Relaxed structures from a DFT study of an ordered alloy with Al on 1 of 16 Si sites in Si (Fd-3m); neutral Si15Al cell of symmetry F-43m, in tension along [111]

They can include metastable forms, forms that only their symmetry keeps from distorting, and reference structures, such as a clean host or a free molecule. Many lattices were held, and may come from another functional.

The crystal with its guest (Si15Al), relaxed in r2SCAN with its tensile strain held at 1% and its other strains free:
{"group": "R3m", "cell": {"a": 7.717, "c": 19.144}, "sites": [["Al", "3a", 0, 0, 0.0009], ["Si", "3a", 0, 0, 0.1269], ["Si", "3a", 0, 0, 0.5003], ["Si", "3a", 0, 0, 0.6247], ["Si", "9b", 0.0011, 0.5005, 0.0001], ["Si", "9b", 0.1667, 0.3333, 0.4582], ["Si", "9b", 0.1674, 0.3348, 0.8339], ["Si", "9b", 0.1698, 0.3397, 0.9569]]}

The crystal with its guest (Si15Al), relaxed in r2SCAN with its tensile strain held at 2.5% and its other strains free:
{"group": "R3m", "cell": {"a": 7.689, "c": 19.428}, "sites": [["Al", "3a", 0, 0, 0.0022], ["Si", "3a", 0, 0, 0.1264], ["Si", "3a", 0, 0, 0.5006], ["Si", "3a", 0, 0, 0.6243], ["Si", "9b", 0.001, 0.5005, 0.0006], ["Si", "9b", 0.1667, 0.3334, 0.4578], ["Si", "9b", 0.1676, 0.3351, 0.8343], ["Si", "9b", 0.1697, 0.3393, 0.9561]]}

The crystal with its guest (Si15Al), relaxed in r2SCAN with its tensile strain held at 5% and its other strains free:
{"group": "R3m", "cell": {"a": 7.649, "c": 19.902}, "sites": [["Al", "3a", 0, 0, 0.0038], ["Si", "3a", 0, 0, 0.126], ["Si", "3a", 0, 0, 0.5011], ["Si", "3a", 0, 0, 0.6239], ["Si", "9b", 0.0011, 0.5006, 0.001], ["Si", "9b", 0.1667, 0.3334, 0.4574], ["Si", "9b", 0.1676, 0.3353, 0.8348], ["Si", "9b", 0.1693, 0.3386, 0.9551]]}

The crystal with its guest (Si15Al), relaxed in r2SCAN with its tensile strain held at 7.5% and its other strains free:
{"group": "R3m", "cell": {"a": 7.618, "c": 20.376}, "sites": [["Al", "3a", 0, 0, 0.9951], ["Si", "3a", 0, 0, 0.3766], ["Si", "3a", 0, 0, 0.4988], ["Si", "3a", 0, 0, 0.8741], ["Si", "9b", 0.0002, 0.5001, 0.8761], ["Si", "9b", 0.002, 0.501, 0.4981], ["Si", "9b", 0.0046, 0.5023, 0.3788], ["Si", "9b", 0.1673, 0.3346, 0.3321]]}

The crystal with its guest (Si15Al), relaxed in r2SCAN with its tensile strain held at 10% and its other strains free:
{"group": "R3m", "cell": {"a": 7.597, "c": 20.85}, "sites": [["Al", "3a", 0, 0, 0.0057], ["Si", "3a", 0, 0, 0.1259], ["Si", "3a", 0, 0, 0.5013], ["Si", "3a", 0, 0, 0.6233], ["Si", "9b", 0.0015, 0.5008, 0.0012], ["Si", "9b", 0.1668, 0.3335, 0.4572], ["Si", "9b", 0.1676, 0.3352, 0.8354], ["Si", "9b", 0.1686, 0.3371, 0.9542]]}

The crystal with its guest (Si15Al), relaxed in r2SCAN with its tensile strain held at 12.5% and its other strains free:
{"group": "R3m", "cell": {"a": 7.58, "c": 21.323}, "sites": [["Al", "3a", 0, 0, 0.0063], ["Si", "3a", 0, 0, 0.126], ["Si", "3a", 0, 0, 0.5013], ["Si", "3a", 0, 0, 0.6233], ["Si", "9b", 0.0017, 0.5008, 0.0009], ["Si", "9b", 0.1668, 0.3336, 0.4574], ["Si", "9b", 0.1676, 0.3352, 0.8355], ["Si", "9b", 0.1683, 0.3366, 0.9539]]}

The crystal with its guest (Si15Al), relaxed in r2SCAN with its tensile strain held at 15% and its other strains free:
{"group": "R3m", "cell": {"a": 7.569, "c": 21.797}, "sites": [["Al", "3a", 0, 0, 0.0067], ["Si", "3a", 0, 0, 0.1262], ["Si", "3a", 0, 0, 0.5011], ["Si", "3a", 0, 0, 0.6234], ["Si", "9b", 0.0018, 0.5009, 0.0004], ["Si", "9b", 0.1668, 0.3337, 0.4578], ["Si", "9b", 0.1676, 0.3353, 0.8355], ["Si", "9b", 0.1681, 0.3361, 0.9538]]}

The crystal with its guest (Si15Al), relaxed in r2SCAN with its tensile strain held at 22.5% and its other strains free:
{"group": "R3m", "cell": {"a": 7.538, "c": 23.219}, "sites": [["Al", "3a", 0, 0, 0.9929], ["Si", "3a", 0, 0, 0.3771], ["Si", "3a", 0, 0, 0.499], ["Si", "3a", 0, 0, 0.8731], ["Si", "9b", 0.001, 0.5005, 0.8709], ["Si", "9b", 0.0029, 0.5014, 0.4976], ["Si", "9b", 0.0034, 0.5017, 0.3808], ["Si", "9b", 0.1674, 0.3348, 0.3366]]}

The crystal with its guest (Si15Al), relaxed in r2SCAN with its tensile strain held at 18.75% and its other strains free:
{"group": "R3m", "cell": {"a": 7.551, "c": 22.508}, "sites": [["Al", "3a", 0, 0, 0.9929], ["Si", "3a", 0, 0, 0.3765], ["Si", "3a", 0, 0, 0.4992], ["Si", "3a", 0, 0, 0.8736], ["Si", "9b", 0.0006, 0.5003, 0.8739], ["Si", "9b", 0.0021, 0.5011, 0.4979], ["Si", "9b", 0.0029, 0.5014, 0.38], ["Si", "9b", 0.1676, 0.3352, 0.3342]]}

The crystal with its guest (Si15Al), relaxed in r2SCAN with its tensile strain held at 17.5% and its other strains free:
{"group": "R3m", "cell": {"a": 7.561, "c": 22.271}, "sites": [["Al", "3a", 0, 0, 0.0069], ["Si", "3a", 0, 0, 0.1264], ["Si", "3a", 0, 0, 0.5009], ["Si", "3a", 0, 0, 0.6235], ["Si", "9b", 0.002, 0.501, 0.9996], ["Si", "9b", 0.1669, 0.3339, 0.4588], ["Si", "9b", 0.1677, 0.3354, 0.8354], ["Si", "9b", 0.1679, 0.3358, 0.9537]]}

The crystal with its guest (Si15Al), relaxed in r2SCAN with its tensile strain held at 21.25% and its other strains free:
{"group": "R3m", "cell": {"a": 7.538, "c": 22.982}, "sites": [["Al", "3a", 0, 0, 0.0073], ["Si", "3a", 0, 0, 0.1268], ["Si", "3a", 0, 0, 0.5005], ["Si", "3a", 0, 0, 0.6236], ["Si", "9b", 0.0016, 0.5008, 0.9982], ["Si", "9b", 0.167, 0.334, 0.4606], ["Si", "9b", 0.1676, 0.3353, 0.8352], ["Si", "9b", 0.1682, 0.3364, 0.9532]]}

The crystal with its guest (Si15Al), relaxed in r2SCAN with its tensile strain held at 20% and its other strains free:
{"group": "R3m", "cell": {"a": 7.547, "c": 22.745}, "sites": [["Al", "3a", 0, 0, 0.9929], ["Si", "3a", 0, 0, 0.3767], ["Si", "3a", 0, 0, 0.4991], ["Si", "3a", 0, 0, 0.8733], ["Si", "9b", 0.0007, 0.5004, 0.873], ["Si", "9b", 0.0022, 0.5011, 0.4978], ["Si", "9b", 0.0029, 0.5014, 0.3802], ["Si", "9b", 0.1676, 0.3351, 0.335]]}

The crystal with its guest (Si15Al), relaxed in PBEsol with its tensile strain held at 1% and its other strains free:
{"group": "R3m", "cell": {"a": 7.708, "c": 19.126}, "sites": [["Al", "3a", 0, 0, 0.9991], ["Si", "3a", 0, 0, 0.3753], ["Si", "3a", 0, 0, 0.4997], ["Si", "3a", 0, 0, 0.8731], ["Si", "9b", 0, 0.5, 0.8752], ["Si", "9b", 0.0014, 0.5007, 0.4994], ["Si", "9b", 0.0063, 0.5031, 0.3765], ["Si", "9b", 0.1672, 0.3344, 0.3332]]}

The crystal with its guest (Si15Al), relaxed in PBEsol with its tensile strain held at 2.5% and its other strains free:
{"group": "R3m", "cell": {"a": 7.677, "c": 19.41}, "sites": [["Al", "3a", 0, 0, 0.0022], ["Si", "3a", 0, 0, 0.1264], ["Si", "3a", 0, 0, 0.5007], ["Si", "3a", 0, 0, 0.6243], ["Si", "9b", 0.0011, 0.5005, 0.0006], ["Si", "9b", 0.1667, 0.3334, 0.4578], ["Si", "9b", 0.1675, 0.335, 0.8343], ["Si", "9b", 0.1696, 0.3392, 0.956]]}

The crystal with its guest (Si15Al), relaxed in PBEsol with its tensile strain held at 5% and its other strains free:
{"group": "R3m", "cell": {"a": 7.632, "c": 19.884}, "sites": [["Al", "3a", 0, 0, 0.0041], ["Si", "3a", 0, 0, 0.1262], ["Si", "3a", 0, 0, 0.5012], ["Si", "3a", 0, 0, 0.6238], ["Si", "9b", 0.0013, 0.5007, 0.0011], ["Si", "9b", 0.1667, 0.3333, 0.4572], ["Si", "9b", 0.1675, 0.3349, 0.8349], ["Si", "9b", 0.1691, 0.3382, 0.955]]}

The crystal with its guest (Si15Al), relaxed in PBEsol with its tensile strain held at 7.5% and its other strains free:
{"group": "R3m", "cell": {"a": 7.598, "c": 20.357}, "sites": [["Al", "3a", 0, 0, 0.0054], ["Si", "3a", 0, 0, 0.1261], ["Si", "3a", 0, 0, 0.5015], ["Si", "3a", 0, 0, 0.6233], ["Si", "9b", 0.0015, 0.5008, 0.0014], ["Si", "9b", 0.1667, 0.3334, 0.4569], ["Si", "9b", 0.1674, 0.3348, 0.8353], ["Si", "9b", 0.1686, 0.3372, 0.9543]]}

The crystal with its guest (Si15Al), relaxed in PBEsol with its tensile strain held at 10% and its other strains free:
{"group": "R3m", "cell": {"a": 7.573, "c": 20.831}, "sites": [["Al", "3a", 0, 0, 0.9938], ["Si", "3a", 0, 0, 0.3769], ["Si", "3a", 0, 0, 0.4984], ["Si", "3a", 0, 0, 0.8739], ["Si", "9b", 0.0001, 0.5, 0.8766], ["Si", "9b", 0.0014, 0.5007, 0.4978], ["Si", "9b", 0.0029, 0.5015, 0.3794], ["Si", "9b", 0.1676, 0.3351, 0.332]]}

The crystal with its guest (Si15Al), relaxed in PBEsol with its tensile strain held at 12.5% and its other strains free:
{"group": "R3m", "cell": {"a": 7.551, "c": 21.304}, "sites": [["Al", "3a", 0, 0, 0.007], ["Si", "3a", 0, 0, 0.1262], ["Si", "3a", 0, 0, 0.5016], ["Si", "3a", 0, 0, 0.6231], ["Si", "9b", 0.002, 0.501, 0.0012], ["Si", "9b", 0.1667, 0.3335, 0.4568], ["Si", "9b", 0.1673, 0.3346, 0.8357], ["Si", "9b", 0.1678, 0.3356, 0.9536]]}

The crystal with its guest (Si15Al), relaxed in PBEsol with its tensile strain held at 15% and its other strains free:
{"group": "R3m", "cell": {"a": 7.534, "c": 21.777}, "sites": [["Al", "3a", 0, 0, 0.0076], ["Si", "3a", 0, 0, 0.1265], ["Si", "3a", 0, 0, 0.5014], ["Si", "3a", 0, 0, 0.623], ["Si", "9b", 0.0021, 0.5011, 0.0009], ["Si", "9b", 0.1668, 0.3336, 0.4572], ["Si", "9b", 0.1672, 0.3344, 0.8357], ["Si", "9b", 0.1676, 0.3351, 0.9534]]}

The crystal with its guest (Si15Al), relaxed in PBEsol with its tensile strain held at 17.5% and its other strains free:
{"group": "R3m", "cell": {"a": 7.513, "c": 22.251}, "sites": [["Al", "3a", 0, 0, 0.0081], ["Si", "3a", 0, 0, 0.1268], ["Si", "3a", 0, 0, 0.5013], ["Si", "3a", 0, 0, 0.623], ["Si", "9b", 0.0021, 0.5011, 0.0004], ["Si", "9b", 0.1668, 0.3336, 0.4578], ["Si", "9b", 0.1671, 0.3341, 0.8357], ["Si", "9b", 0.1675, 0.3351, 0.953]]}

The crystal with its guest (Si15Al), relaxed in PBEsol with its tensile strain held at 22.5% and its other strains free:
{"group": "R3m", "cell": {"a": 7.44, "c": 23.198}, "sites": [["Al", "3a", 0, 0, 0.9916], ["Si", "3a", 0, 0, 0.3788], ["Si", "3a", 0, 0, 0.4974], ["Si", "3a", 0, 0, 0.8732], ["Si", "9b", 0.0006, 0.5003, 0.8724], ["Si", "9b", 0.0014, 0.5007, 0.4966], ["Si", "9b", 0.0051, 0.5026, 0.3825], ["Si", "9b", 0.1669, 0.3338, 0.3349]]}

The crystal with its guest (Si15Al), relaxed in PBEsol with its tensile strain held at 20% and its other strains free:
{"group": "R3m", "cell": {"a": 7.485, "c": 22.724}, "sites": [["Al", "3a", 0, 0, 0.0084], ["Si", "3a", 0, 0, 0.1269], ["Si", "3a", 0, 0, 0.5016], ["Si", "3a", 0, 0, 0.6224], ["Si", "9b", 0.0015, 0.5007, 0.9994], ["Si", "9b", 0.1668, 0.3337, 0.4593], ["Si", "9b", 0.1672, 0.3343, 0.836], ["Si", "9b", 0.168, 0.3361, 0.9522]]}

The crystal with its guest (Si15Al), relaxed in RPBE with its tensile strain held at 1% and its other strains free:
{"group": "R3m", "cell": {"a": 7.801, "c": 19.35}, "sites": [["Al", "3a", 0, 0, 0.0009], ["Si", "3a", 0, 0, 0.1269], ["Si", "3a", 0, 0, 0.5003], ["Si", "3a", 0, 0, 0.6247], ["Si", "9b", 0.0012, 0.5006, 0.0001], ["Si", "9b", 0.1667, 0.3333, 0.4582], ["Si", "9b", 0.1675, 0.3349, 0.8339], ["Si", "9b", 0.1698, 0.3396, 0.9569]]}

The crystal with its guest (Si15Al), relaxed in RPBE with its tensile strain held at 2.5% and its other strains free:
{"group": "R3m", "cell": {"a": 7.774, "c": 19.637}, "sites": [["Al", "3a", 0, 0, 0.0021], ["Si", "3a", 0, 0, 0.1264], ["Si", "3a", 0, 0, 0.5006], ["Si", "3a", 0, 0, 0.6244], ["Si", "9b", 0.0012, 0.5006, 0.0005], ["Si", "9b", 0.1667, 0.3334, 0.4579], ["Si", "9b", 0.1676, 0.3352, 0.8343], ["Si", "9b", 0.1696, 0.3392, 0.9562]]}

The crystal with its guest (Si15Al), relaxed in RPBE with its tensile strain held at 5% and its other strains free:
{"group": "R3m", "cell": {"a": 7.735, "c": 20.116}, "sites": [["Al", "3a", 0, 0, 0.0037], ["Si", "3a", 0, 0, 0.1261], ["Si", "3a", 0, 0, 0.501], ["Si", "3a", 0, 0, 0.6239], ["Si", "9b", 0.0012, 0.5006, 0.0009], ["Si", "9b", 0.1667, 0.3334, 0.4575], ["Si", "9b", 0.1677, 0.3354, 0.8348], ["Si", "9b", 0.1693, 0.3385, 0.9552]]}

The crystal with its guest (Si15Al), relaxed in RPBE with its tensile strain held at 7.5% and its other strains free:
{"group": "R3m", "cell": {"a": 7.705, "c": 20.595}, "sites": [["Al", "3a", 0, 0, 0.0049], ["Si", "3a", 0, 0, 0.1259], ["Si", "3a", 0, 0, 0.5012], ["Si", "3a", 0, 0, 0.6235], ["Si", "9b", 0.0014, 0.5007, 0.0012], ["Si", "9b", 0.1667, 0.3335, 0.4573], ["Si", "9b", 0.1677, 0.3355, 0.8351], ["Si", "9b", 0.169, 0.3379, 0.9546]]}

The crystal with its guest (Si15Al), relaxed in RPBE with its tensile strain held at 10% and its other strains free:
{"group": "R3m", "cell": {"a": 7.685, "c": 21.074}, "sites": [["Al", "3a", 0, 0, 0.9945], ["Si", "3a", 0, 0, 0.3766], ["Si", "3a", 0, 0, 0.4988], ["Si", "3a", 0, 0, 0.8741], ["Si", "9b", 0.0002, 0.5001, 0.876], ["Si", "9b", 0.0022, 0.5011, 0.498], ["Si", "9b", 0.0038, 0.5019, 0.379], ["Si", "9b", 0.1675, 0.335, 0.3322]]}

The crystal with its guest (Si15Al), relaxed in RPBE with its tensile strain held at 12.5% and its other strains free:
{"group": "R3m", "cell": {"a": 7.67, "c": 21.553}, "sites": [["Al", "3a", 0, 0, 0.0062], ["Si", "3a", 0, 0, 0.126], ["Si", "3a", 0, 0, 0.5012], ["Si", "3a", 0, 0, 0.6234], ["Si", "9b", 0.0017, 0.5009, 0.0008], ["Si", "9b", 0.1668, 0.3336, 0.4575], ["Si", "9b", 0.1677, 0.3354, 0.8354], ["Si", "9b", 0.1683, 0.3367, 0.954]]}

The crystal with its guest (Si15Al), relaxed in RPBE with its tensile strain held at 15% and its other strains free:
{"group": "R3m", "cell": {"a": 7.658, "c": 22.032}, "sites": [["Al", "3a", 0, 0, 0.0066], ["Si", "3a", 0, 0, 0.1262], ["Si", "3a", 0, 0, 0.501], ["Si", "3a", 0, 0, 0.6235], ["Si", "9b", 0.0019, 0.5009, 0.0004], ["Si", "9b", 0.1668, 0.3337, 0.458], ["Si", "9b", 0.1677, 0.3354, 0.8353], ["Si", "9b", 0.1682, 0.3363, 0.9539]]}

The crystal with its guest (Si15Al), relaxed in RPBE with its tensile strain held at 20% and its other strains free:
{"group": "R3m", "cell": {"a": 7.641, "c": 22.99}, "sites": [["Al", "3a", 0, 0, 0.9931], ["Si", "3a", 0, 0, 0.3762], ["Si", "3a", 0, 0, 0.4995], ["Si", "3a", 0, 0, 0.8733], ["Si", "9b", 0.0006, 0.5003, 0.8731], ["Si", "9b", 0.0022, 0.5011, 0.4982], ["Si", "9b", 0.0032, 0.5016, 0.3798], ["Si", "9b", 0.1676, 0.3352, 0.3348]]}

The crystal with its guest (Si15Al), relaxed in RPBE with its tensile strain held at 22.5% and its other strains free:
{"group": "R3m", "cell": {"a": 7.617, "c": 23.469}, "sites": [["Al", "3a", 0, 0, 0.9932], ["Si", "3a", 0, 0, 0.3782], ["Si", "3a", 0, 0, 0.4978], ["Si", "3a", 0, 0, 0.873], ["Si", "9b", 0.0011, 0.5005, 0.8694], ["Si", "9b", 0.0036, 0.5018, 0.4969], ["Si", "9b", 0.0047, 0.5024, 0.3819], ["Si", "9b", 0.1672, 0.3343, 0.3377]]}

The crystal with its guest (Si15Al), relaxed in RPBE with its tensile strain held at 17.5% and its other strains free:
{"group": "R3m", "cell": {"a": 7.648, "c": 22.511}, "sites": [["Al", "3a", 0, 0, 0.9932], ["Si", "3a", 0, 0, 0.3764], ["Si", "3a", 0, 0, 0.4992], ["Si", "3a", 0, 0, 0.8737], ["Si", "9b", 0.0005, 0.5003, 0.8743], ["Si", "9b", 0.0023, 0.5011, 0.498], ["Si", "9b", 0.0031, 0.5015, 0.3797], ["Si", "9b", 0.1676, 0.3353, 0.3338]]}

The crystal with its guest (Si15Al), relaxed in RPBE with its tensile strain held at 18.6% and its other strains free:
{"group": "R3m", "cell": {"a": 7.642, "c": 22.722}, "sites": [["Al", "3a", 0, 0, 0.0069], ["Si", "3a", 0, 0, 0.1264], ["Si", "3a", 0, 0, 0.5007], ["Si", "3a", 0, 0, 0.6235], ["Si", "9b", 0.0018, 0.5009, 0.9991], ["Si", "9b", 0.167, 0.3339, 0.4596], ["Si", "9b", 0.1678, 0.3356, 0.8353], ["Si", "9b", 0.1683, 0.3366, 0.9535]]}

The crystal (Si), relaxed in r2SCAN with its tensile strain held at 18.75% and its other strains free:
{"group": "R-3m", "cell": {"a": 3.782, "c": 11.189}, "sites": [["Si", "6c", 0, 0, 0.1244]]}
